Relaxed structures: Fm-3m HfC(100) on F-43m BN(100)

5 cells of HfC(100) on 8 of BN(100), with [031] along [001]; the film is strained by −1.4% and −1.4% in the plane and +0.7% along its normal. The learned potential PET-MAD placed the film on the substrate, for up to three pairs of terminations. DFT then relaxed up to 6 Å on each side of the interface, with the rest of the substrate held and the rest of the film rigid, and the same atoms of each slab alone.

The strained slab of Fm-3m HfC(100) alone (25 C and 25 Hf atoms), relaxed in r2SCAN+rVV10:
50
Lattice="5.1061 5.1061 0 -5.1061 5.1061 0 0 0 22.4" pbc="T T F"
C -1.017 2.037 6.569
Hf 1.026 3.058 6.618
Hf -2.038 4.079 6.618
C 3.068 4.079 6.569
Hf -5.101 5.1 6.618
C 0.005 5.101 6.569
C -3.059 6.122 6.569
Hf 2.047 6.122 6.618
Hf -1.017 7.143 6.618
C 1.026 8.164 6.569
Hf -1.016 2.037 8.883
C 1.026 3.058 8.866
C -2.038 4.079 8.866
Hf 3.068 4.079 8.883
C -5.101 5.101 8.866
Hf 0.005 5.101 8.883
Hf -3.059 6.122 8.883
C 2.047 6.122 8.866
C -1.016 7.143 8.866
Hf 1.026 8.164 8.883
C -1.016 2.037 11.2
Hf 1.026 3.058 11.2
Hf -2.038 4.08 11.2
C 3.069 4.08 11.2
Hf -5.101 5.101 11.2
C 0.005 5.101 11.2
C -3.059 6.122 11.2
Hf 2.047 6.122 11.2
Hf -1.016 7.143 11.2
C 1.026 8.164 11.2
Hf -1.015 2.038 13.486
C 1.024 3.057 13.543
C -2.04 4.078 13.543
Hf 3.07 4.081 13.486
Hf 0.006 5.102 13.486
Hf -3.058 6.123 13.486
C 2.045 6.121 13.543
C -1.019 7.142 13.543
Hf 1.027 8.166 13.486
C 0.002 10.206 13.543
C -1.018 2.036 15.844
Hf 1.025 3.058 15.758
Hf -2.039 4.08 15.758
C 3.067 4.078 15.844
C 0.004 5.099 15.844
C -3.06 6.12 15.844
Hf 2.046 6.122 15.758
Hf -1.018 7.143 15.758
C 1.025 8.163 15.844
Hf 0.004 10.207 15.758
